Relaxed structures from a DFT study of the gas-phase reaction Hf(CH3)2Cp2 + cyclo[CH2SiH2CH2SiH2] → Hf(CH2SiH2CH2SiH2CH3)(CH3)Cp2; second reactant: a molecular model of a carbosilane ring of two Si, surface modeled: a low-k organosilicate

They can include metastable forms and fragments. Learned potentials proposed many of the starting structures.

A free molecule (14 C, 24 H, 1 Hf and 2 Si atoms, singlet), relaxed in ωB97X-D3(BJ):
41
pbc="F F F"
Hf -0.883 -0.963 0.554
C 0.974 -0.042 -0.334
H 1.338 0.691 0.405
H 1.729 -0.846 -0.407
Si 0.812 0.755 -1.988
H 0.749 -0.296 -3.049
H -0.469 1.521 -2.1
C 2.184 1.96 -2.419
H 3.115 1.405 -2.625
H 1.908 2.496 -3.341
Si 2.509 3.176 -1.039
H 2.951 4.494 -1.581
H 1.242 3.432 -0.288
C 3.812 2.533 0.14
H 4.773 2.412 -0.384
H 3.525 1.552 0.549
H 3.968 3.227 0.981
C 0.174 -2.029 2.24
H 0.614 -1.318 2.96
H -0.487 -2.704 2.815
H 0.999 -2.65 1.849
C -0.866 -3.356 -0.246
H -0.239 -4.073 0.281
C -2.211 -3.035 0.079
H -2.793 -3.466 0.894
C -2.663 -2.066 -0.851
H -3.656 -1.619 -0.879
C -1.592 -1.758 -1.721
H -1.614 -1.036 -2.537
C -0.482 -2.567 -1.352
H 0.492 -2.566 -1.838
C -2.977 -0.023 1.538
H -3.865 -0.654 1.552
C -2.584 0.853 0.487
H -3.118 1.021 -0.448
C -1.383 1.491 0.88
H -0.823 2.216 0.291
C -1.021 0.996 2.155
H -0.123 1.262 2.712
C -2.01 0.068 2.566
H -2.008 -0.497 3.498
